Relaxed structures: P4mm BaTiO3(100) on Fm-3m SrSe(100)

5 cells of BaTiO3(100) on 4 of SrSe(100), with [012] along [011]; the film is strained by −0.6% and −2.1% in the plane and +2.6% along its normal. The learned potential PET-MAD placed the film on the substrate, for up to three pairs of terminations. DFT then relaxed up to 6 Å on each side of the interface, with the rest of the substrate held and the rest of the film rigid, and the same atoms of each slab alone.

The interface (25 Ba, 75 O, 24 Se, 24 Sr and 25 Ti atoms), relaxed in r2SCAN+rVV10:
173
Lattice="8.8405 0 0 0 8.8405 0 0 0 50.4" pbc="T T F"
Se 0.001 0.004 6.862
Se 4.421 0.004 6.862
Sr 2.212 2.214 6.943
Sr 6.632 2.214 6.943
Se 0.001 4.425 6.862
Se 4.421 4.425 6.862
Sr 2.212 6.634 6.943
Sr 6.632 6.634 6.943
Sr 0.005 0.005 9.981
Sr 4.425 0.005 9.981
Se 2.211 2.214 10.006
Se 6.631 2.214 10.006
Sr 0.005 4.425 9.981
Sr 4.425 4.425 9.981
Se 2.211 6.634 10.006
Se 6.631 6.634 10.006
Se 0 0 13.117
Se 4.42 0 13.117
Sr 2.21 2.21 13.117
Sr 6.63 2.21 13.117
Se 0 4.42 13.117
Se 4.42 4.42 13.117
Sr 2.21 6.63 13.117
Sr 6.63 6.63 13.117
Sr 0 0 16.243
Sr 4.42 0 16.243
Se 2.21 2.21 16.243
Se 6.63 2.21 16.243
Sr 0 4.42 16.243
Sr 4.42 4.42 16.243
Se 2.21 6.63 16.243
Se 6.63 6.63 16.243
Se 4.42 4.422 19.345
Se 8.839 4.419 19.338
Se 8.836 -0.001 19.355
Sr 2.187 2.237 19.375
Sr 6.66 2.226 19.382
Sr 2.173 6.612 19.385
Sr 6.652 6.599 19.393
Se 4.419 8.835 19.36
Se 6.728 2.175 22.439
Se 2.271 2.323 22.42
Se 2.113 6.709 22.445
Sr 4.375 8.824 22.409
Sr 4.459 4.411 22.508
Se 6.576 6.527 22.47
Sr 8.809 8.839 22.565
Sr 0.056 4.473 23.296
O 0.052 0.331 25.057
O 4.636 4.608 25.065
O 7.288 3.826 25.194
O 8.293 6.374 25.165
O 1.015 2.911 25.308
O 1.975 5.405 25.319
Ti 6.267 5.439 25.344
O 2.856 8.169 25.349
O 3.692 1.911 25.422
Ti 7.933 1.851 25.414
Ti 1.168 7.03 25.374
O 5.452 7.315 25.408
O 6.255 1.078 25.465
Ti 2.731 3.488 25.458
Ti 4.543 0.085 25.655
O 6.326 5.447 27.213
Ba 1.825 0.973 27.302
O 8.085 1.92 27.278
O 2.81 3.668 27.307
Ba 0.11 4.538 27.326
Ba 3.685 6.255 27.338
O 1.058 7.215 27.251
Ba 7.275 8.036 27.281
Ba 5.434 2.813 27.356
O 4.535 0.133 27.452
O 0.135 0.159 29.348
O 8.109 6.342 29.344
O 6.345 1.041 29.364
Ti 8.055 1.815 29.441
O 3.666 1.927 29.375
O 1.036 2.806 29.352
Ti 2.755 3.569 29.443
O 7.211 3.702 29.354
O 4.583 4.582 29.355
O 1.9 5.464 29.355
Ti 1.014 7.121 29.444
O 5.455 7.22 29.367
O 2.796 8.094 29.38
Ti 4.529 0.041 29.456
Ti 6.306 5.372 29.46
O 4.557 0.13 31.33
O 8.094 1.898 31.33
O 2.789 3.666 31.33
O 6.325 5.434 31.33
O 1.021 7.202 31.33
Ba 1.894 0.973 31.442
Ba 5.43 2.741 31.442
Ba 0.126 4.509 31.442
Ba 3.662 6.277 31.442
Ba 7.198 8.045 31.442
O 0.132 0.161 33.418
O 6.338 1.053 33.418
O 3.668 1.929 33.418
O 1.034 2.821 33.418
O 7.204 3.697 33.418
O 4.57 4.589 33.418
O 1.9 5.465 33.418
O 8.106 6.357 33.418
O 5.436 7.233 33.418
O 2.802 8.125 33.418
Ti 4.528 0.035 33.55
Ti 8.064 1.803 33.55
Ti 2.76 3.571 33.55
Ti 6.296 5.339 33.55
Ti 0.992 7.107 33.55
O 4.557 0.13 35.409
O 8.094 1.898 35.409
O 2.789 3.666 35.409
O 6.325 5.434 35.409
O 1.021 7.202 35.409
Ba 1.894 0.973 35.521
Ba 5.43 2.741 35.521
Ba 0.126 4.509 35.521
Ba 3.662 6.277 35.521
Ba 7.198 8.045 35.521
O 0.132 0.161 37.497
O 6.338 1.053 37.497
O 3.668 1.929 37.497
O 1.034 2.821 37.497
O 7.204 3.697 37.497
O 4.57 4.589 37.497
O 1.9 5.465 37.497
O 8.106 6.357 37.497
O 5.436 7.233 37.497
O 2.802 8.125 37.497
Ti 4.528 0.035 37.629
Ti 8.064 1.803 37.629
Ti 2.76 3.571 37.629
Ti 6.296 5.339 37.629
Ti 0.992 7.107 37.629
O 4.552 0.114 39.523
Ba 1.893 0.977 39.543
O 8.089 1.882 39.523
Ba 5.429 2.745 39.543
O 2.784 3.65 39.523
Ba 0.125 4.513 39.543
O 6.32 5.418 39.523
Ba 3.661 6.281 39.543
O 1.016 7.186 39.523
Ba 7.197 8.049 39.543
O 0.128 0.106 41.601
O 6.32 0.991 41.601
O 3.664 1.874 41.601
O 1.016 2.759 41.601
O 7.2 3.642 41.601
O 4.552 4.527 41.601
O 1.896 5.41 41.601
O 8.088 6.295 41.601
O 5.432 7.178 41.601
O 2.784 8.063 41.601
Ti 4.54 0.1 41.651
Ti 8.077 1.868 41.651
Ti 2.772 3.636 41.651
Ti 6.309 5.404 41.651
Ti 1.004 7.172 41.651
O 4.548 0.106 43.53
Ba 1.895 0.988 43.506
O 8.085 1.874 43.53
Ba 5.431 2.756 43.506
O 2.78 3.642 43.53
Ba 0.126 4.524 43.506
O 6.316 5.41 43.53
Ba 3.663 6.292 43.506
O 1.012 7.179 43.53
Ba 7.199 8.06 43.506

The strained slab of P4mm BaTiO3(100) alone (25 Ba, 75 O and 25 Ti atoms), relaxed in r2SCAN+rVV10:
125
Lattice="8.8405 0 0 0 8.8405 0 0 0 32" pbc="T T F"
O 0.143 0.209 6.887
O 6.364 1.082 6.886
O 3.679 1.977 6.887
O 1.059 2.85 6.886
O 7.215 3.745 6.887
O 4.596 4.618 6.886
O 1.911 5.513 6.887
O 8.132 6.386 6.886
O 5.448 7.281 6.887
O 2.827 8.154 6.886
Ti 4.528 0.047 7.035
Ti 8.064 1.815 7.035
Ti 2.76 3.584 7.035
Ti 6.296 5.351 7.035
Ti 0.992 7.12 7.035
O 4.558 0.14 8.884
Ba 1.894 0.986 8.89
O 8.095 1.908 8.884
Ba 5.43 2.754 8.89
O 2.79 3.677 8.884
Ba 0.126 4.523 8.89
O 6.327 5.445 8.884
Ba 3.662 6.291 8.89
O 1.022 7.213 8.884
Ba 7.198 8.059 8.89
O 0.134 0.159 10.932
O 6.34 1.037 10.932
O 3.67 1.927 10.932
O 1.036 2.805 10.932
O 7.206 3.695 10.932
O 4.572 4.573 10.932
O 1.902 5.463 10.932
O 8.108 6.341 10.932
O 5.438 7.231 10.932
O 2.804 8.11 10.932
Ti 4.527 0.043 11.006
Ti 8.063 1.811 11.006
Ti 2.759 3.579 11.006
Ti 6.295 5.347 11.006
Ti 0.991 7.116 11.006
O 4.554 0.13 12.895
O 8.09 1.898 12.895
O 2.786 3.666 12.895
O 6.322 5.434 12.895
O 1.018 7.203 12.895
Ba 1.891 0.973 13.007
Ba 5.427 2.741 13.007
Ba 0.123 4.509 13.007
Ba 3.659 6.277 13.007
Ba 7.195 8.046 13.007
O 0.129 0.161 14.983
O 6.335 1.053 14.983
O 3.665 1.929 14.983
O 1.031 2.821 14.983
O 7.201 3.697 14.983
O 4.567 4.589 14.983
O 1.897 5.465 14.983
O 8.103 6.357 14.983
O 5.433 7.233 14.983
O 2.799 8.126 14.983
Ti 4.524 0.035 15.115
Ti 8.061 1.803 15.115
Ti 2.756 3.571 15.115
Ti 6.293 5.339 15.115
Ti 0.988 7.108 15.115
O 4.554 0.13 16.974
O 8.09 1.898 16.974
O 2.786 3.666 16.974
O 6.322 5.434 16.974
O 1.018 7.203 16.974
Ba 1.891 0.973 17.086
Ba 5.427 2.741 17.086
Ba 0.123 4.509 17.086
Ba 3.659 6.277 17.086
Ba 7.195 8.046 17.086
O 0.129 0.161 19.061
O 6.335 1.053 19.062
O 3.665 1.929 19.061
O 1.031 2.821 19.062
O 7.201 3.697 19.061
O 4.567 4.589 19.062
O 1.897 5.465 19.061
O 8.103 6.357 19.062
O 5.433 7.233 19.061
O 2.799 8.126 19.062
Ti 4.524 0.035 19.194
Ti 8.061 1.803 19.194
Ti 2.756 3.571 19.194
Ti 6.293 5.339 19.194
Ti 0.988 7.108 19.194
O 4.549 0.114 21.088
Ba 1.889 0.977 21.108
O 8.085 1.882 21.088
Ba 5.426 2.745 21.108
O 2.781 3.65 21.088
Ba 0.121 4.513 21.108
O 6.317 5.418 21.088
Ba 3.658 6.281 21.108
O 1.013 7.186 21.088
Ba 7.194 8.049 21.108
O 0.124 0.106 23.166
Ti 4.537 0.1 23.216
O 6.317 0.991 23.166
O 3.66 1.874 23.166
Ti 8.073 1.868 23.216
O 1.012 2.759 23.166
Ti 2.769 3.636 23.216
O 7.197 3.643 23.166
O 4.549 4.527 23.166
O 1.892 5.411 23.166
Ti 6.305 5.404 23.216
O 8.085 6.295 23.166
Ti 1.001 7.172 23.216
O 5.428 7.179 23.166
O 2.781 8.063 23.166
O 4.545 0.106 25.095
Ba 1.891 0.988 25.071
O 8.081 1.874 25.095
Ba 5.427 2.756 25.071
O 2.777 3.643 25.095
Ba 0.123 4.524 25.071
O 6.313 5.411 25.095
Ba 3.659 6.292 25.071
O 1.009 7.179 25.095
Ba 7.195 8.06 25.071

The interface (25 Ba, 75 O, 24 Se, 24 Sr and 25 Ti atoms), relaxed in r2SCAN+rVV10:
173
Lattice="8.8405 0 0 0 8.8405 0 0 0 50.4" pbc="T T F"
Se 0.001 0.004 6.677
Se 4.421 0.004 6.677
Se 0.001 4.425 6.677
Se 4.421 4.425 6.677
Sr 2.212 2.214 6.758
Sr 6.632 2.214 6.758
Sr 2.212 6.634 6.758
Sr 6.632 6.634 6.758
Sr 0.005 0.005 9.796
Sr 4.425 0.005 9.796
Se 2.211 2.214 9.821
Se 6.631 2.214 9.821
Sr 0.005 4.425 9.796
Sr 4.425 4.425 9.796
Se 2.211 6.634 9.821
Se 6.631 6.634 9.821
Se 0 0 12.932
Se 4.42 0 12.932
Sr 2.21 2.21 12.932
Sr 6.63 2.21 12.932
Se 0 4.42 12.932
Se 4.42 4.42 12.932
Sr 2.21 6.63 12.932
Sr 6.63 6.63 12.932
Sr 0 0 16.057
Sr 4.42 0 16.057
Se 2.21 2.21 16.057
Se 6.63 2.21 16.057
Sr 0 4.42 16.057
Sr 4.42 4.42 16.057
Se 2.21 6.63 16.057
Se 6.63 6.63 16.057
Se 4.431 0.005 19.106
Se 8.834 0.009 19.108
Sr 2.22 2.256 19.171
Sr 6.631 2.269 19.211
Se 0.008 4.417 19.213
Se 4.418 4.437 19.215
Sr 2.205 6.598 19.167
Sr 6.635 6.585 19.209
Sr 4.43 0.056 22.056
Sr 8.834 8.81 22.061
Se 2.268 2.151 22.268
Se 2.163 6.718 22.257
Se 6.646 2.187 22.371
Se 6.626 6.68 22.362
Sr 0.09 4.253 22.58
Sr 4.353 4.628 22.587
O 0.361 3.772 24.981
O 4.115 5.162 24.989
Ba 8.401 1.065 25.605
Ba 3.07 2.701 25.567
Ba 6.662 4.471 25.589
Ba 1.42 6.23 25.559
Ba 4.937 7.882 25.603
O 2.251 0.052 25.664
O 5.735 1.763 25.701
O 7.602 7.197 25.695
Ti 2.245 0.04 27.509
Ti 5.737 1.781 27.536
O 1.341 1.875 27.489
O 7.601 2.741 27.507
O 4.873 3.609 27.548
O 2.248 4.477 27.452
O 8.46 5.343 27.544
O 5.737 6.212 27.5
O 3.153 7.079 27.49
Ti 7.592 7.148 27.531
O 6.666 0.055 27.602
O 4.01 0.925 27.606
O 0.488 8.024 27.603
Ti 0.468 3.61 27.731
Ti 4.021 5.322 27.727
O 3.999 5.351 29.549
O 2.25 0.059 29.608
Ba 8.413 0.895 29.605
O 5.794 1.855 29.622
Ba 3.145 2.627 29.61
O 0.501 3.607 29.552
Ba 6.662 4.463 29.605
Ba 1.339 6.295 29.611
O 7.549 7.11 29.617
Ba 4.912 8.024 29.605
O 6.665 0.089 31.58
O 4.031 0.981 31.58
O 1.361 1.857 31.58
O 7.567 2.749 31.58
O 4.897 3.625 31.58
O 2.263 4.518 31.58
O 8.433 5.393 31.58
O 5.799 6.286 31.58
O 3.129 7.161 31.58
O 0.495 8.054 31.58
Ti 5.757 1.731 31.712
Ti 0.452 3.5 31.712
Ti 3.989 5.268 31.712
Ti 7.525 7.036 31.712
Ti 2.22 8.804 31.712
O 2.25 0.058 33.571
O 5.786 1.826 33.571
O 0.482 3.595 33.571
O 4.018 5.363 33.571
O 7.554 7.131 33.571
Ba 8.427 0.901 33.683
Ba 3.123 2.669 33.683
Ba 6.659 4.438 33.683
Ba 1.355 6.206 33.683
Ba 4.891 7.974 33.683
O 6.665 0.089 35.659
O 4.031 0.981 35.659
O 1.361 1.857 35.659
O 7.567 2.749 35.659
O 4.897 3.625 35.659
O 2.263 4.518 35.659
O 8.433 5.393 35.659
O 5.799 6.286 35.659
O 3.129 7.161 35.659
O 0.495 8.054 35.659
Ti 5.757 1.731 35.791
Ti 0.452 3.5 35.791
Ti 3.989 5.268 35.791
Ti 7.525 7.036 35.791
Ti 2.22 8.804 35.791
O 2.25 0.058 37.65
O 5.786 1.826 37.65
O 0.482 3.595 37.65
O 4.018 5.363 37.65
O 7.554 7.131 37.65
Ba 8.427 0.901 37.763
Ba 3.123 2.669 37.763
Ba 6.659 4.438 37.763
Ba 1.355 6.206 37.763
Ba 4.891 7.974 37.763
O 6.665 0.076 39.713
O 4.037 0.953 39.714
O 1.361 1.844 39.713
O 7.573 2.721 39.714
O 4.897 3.612 39.713
O 2.269 4.489 39.714
O 8.433 5.38 39.713
O 5.805 6.257 39.714
O 3.129 7.148 39.713
O 0.501 8.025 39.714
Ti 5.758 1.751 39.758
Ti 0.454 3.519 39.758
Ti 3.99 5.287 39.758
Ti 7.527 7.055 39.758
Ti 2.222 8.823 39.758
O 2.25 0.056 41.717
O 5.786 1.824 41.717
O 0.482 3.592 41.717
O 4.018 5.36 41.717
O 7.555 7.128 41.717
Ba 8.425 0.901 41.798
Ba 3.121 2.669 41.798
Ba 6.657 4.437 41.798
Ba 1.353 6.205 41.798
Ba 4.889 7.973 41.798
Ti 5.743 1.7 43.637
Ti 0.439 3.468 43.637
Ti 3.975 5.236 43.637
Ti 7.512 7.004 43.637
Ti 2.207 8.772 43.637
O 6.673 0.137 43.745
O 4.07 1.006 43.746
O 1.369 1.905 43.745
O 7.606 2.775 43.746
O 4.905 3.673 43.745
O 2.302 4.543 43.746
O 8.441 5.441 43.745
O 5.838 6.311 43.746
O 3.137 7.209 43.745
O 0.534 8.079 43.746

The strained slab of P4mm BaTiO3(100) alone (25 Ba, 75 O and 25 Ti atoms), relaxed in r2SCAN+rVV10:
125
Lattice="8.8405 0 0 0 8.8405 0 0 0 32" pbc="T T F"
O 2.25 0.068 6.955
Ba 8.435 0.932 6.983
O 5.786 1.836 6.955
Ba 3.13 2.7 6.983
O 0.481 3.604 6.955
Ba 6.667 4.468 6.983
O 4.018 5.372 6.955
Ba 1.362 6.237 6.983
O 7.554 7.14 6.955
Ba 4.899 8.005 6.983
Ti 2.241 0.038 8.889
O 6.667 0.068 8.881
O 4.02 0.95 8.881
O 1.363 1.836 8.881
Ti 5.777 1.806 8.889
O 7.557 2.719 8.881
Ti 0.473 3.574 8.889
O 4.899 3.604 8.881
O 2.252 4.487 8.881
Ti 4.009 5.342 8.889
O 8.435 5.372 8.881
O 5.788 6.255 8.881
O 3.131 7.14 8.881
Ti 7.546 7.11 8.889
O 0.484 8.023 8.881
O 2.252 0.069 10.901
Ba 8.43 0.928 10.927
O 5.788 1.837 10.901
Ba 3.126 2.696 10.927
O 0.484 3.605 10.901
Ba 6.662 4.464 10.927
O 4.02 5.373 10.901
Ba 1.358 6.232 10.927
O 7.556 7.141 10.901
Ba 4.894 8 10.927
O 6.666 0.095 12.883
O 4.032 0.988 12.884
O 1.361 1.863 12.883
O 7.568 2.756 12.884
O 4.898 3.631 12.883
O 2.264 4.524 12.884
O 8.434 5.399 12.883
O 5.8 6.292 12.884
O 3.13 7.168 12.883
O 0.495 8.06 12.884
Ti 5.757 1.738 13.016
Ti 0.453 3.506 13.016
Ti 3.989 5.274 13.016
Ti 7.525 7.042 13.016
Ti 2.221 8.81 13.016
O 2.251 0.065 14.875
O 5.787 1.833 14.875
O 0.483 3.601 14.875
O 4.019 5.369 14.875
O 7.555 7.137 14.875
Ba 8.428 0.908 14.987
Ba 3.124 2.676 14.987
Ba 6.66 4.444 14.987
Ba 1.356 6.212 14.987
Ba 4.892 7.98 14.987
O 6.666 0.095 16.962
O 4.032 0.988 16.962
O 1.361 1.863 16.962
O 7.568 2.756 16.962
O 4.898 3.631 16.962
O 2.264 4.524 16.962
O 8.434 5.399 16.962
O 5.8 6.292 16.962
O 3.13 7.168 16.962
O 0.495 8.06 16.962
Ti 5.757 1.738 17.095
Ti 0.453 3.506 17.095
Ti 3.989 5.274 17.095
Ti 7.525 7.042 17.095
Ti 2.221 8.81 17.095
O 2.251 0.065 18.954
O 5.787 1.833 18.954
O 0.483 3.601 18.954
O 4.019 5.369 18.954
O 7.555 7.137 18.954
Ba 8.428 0.908 19.066
Ba 3.124 2.676 19.066
Ba 6.66 4.444 19.066
Ba 1.356 6.212 19.066
Ba 4.892 7.98 19.066
O 6.666 0.082 21.016
O 4.038 0.959 21.017
O 1.362 1.85 21.016
O 7.574 2.727 21.017
O 4.898 3.618 21.016
O 2.27 4.495 21.017
O 8.434 5.386 21.016
O 5.806 6.263 21.017
O 3.13 7.155 21.016
O 0.502 8.031 21.017
Ti 5.759 1.757 21.061
Ti 0.455 3.525 21.061
Ti 3.991 5.293 21.061
Ti 7.527 7.061 21.061
Ti 2.223 8.83 21.061
O 2.251 0.062 23.02
O 5.787 1.83 23.02
O 0.483 3.598 23.02
O 4.019 5.366 23.02
O 7.555 7.134 23.02
Ba 8.426 0.907 23.101
Ba 3.122 2.675 23.101
Ba 6.658 4.443 23.101
Ba 1.354 6.211 23.101
Ba 4.89 7.979 23.101
Ti 5.744 1.706 24.94
Ti 0.44 3.474 24.94
Ti 3.976 5.242 24.94
Ti 7.512 7.01 24.94
Ti 2.208 8.778 24.94
O 6.674 0.143 25.048
O 4.071 1.013 25.049
O 1.37 1.911 25.048
O 7.607 2.781 25.049
O 4.906 3.679 25.048
O 2.303 4.549 25.049
O 8.442 5.447 25.048
O 5.839 6.317 25.049
O 3.138 7.215 25.048
O 0.535 8.085 25.049
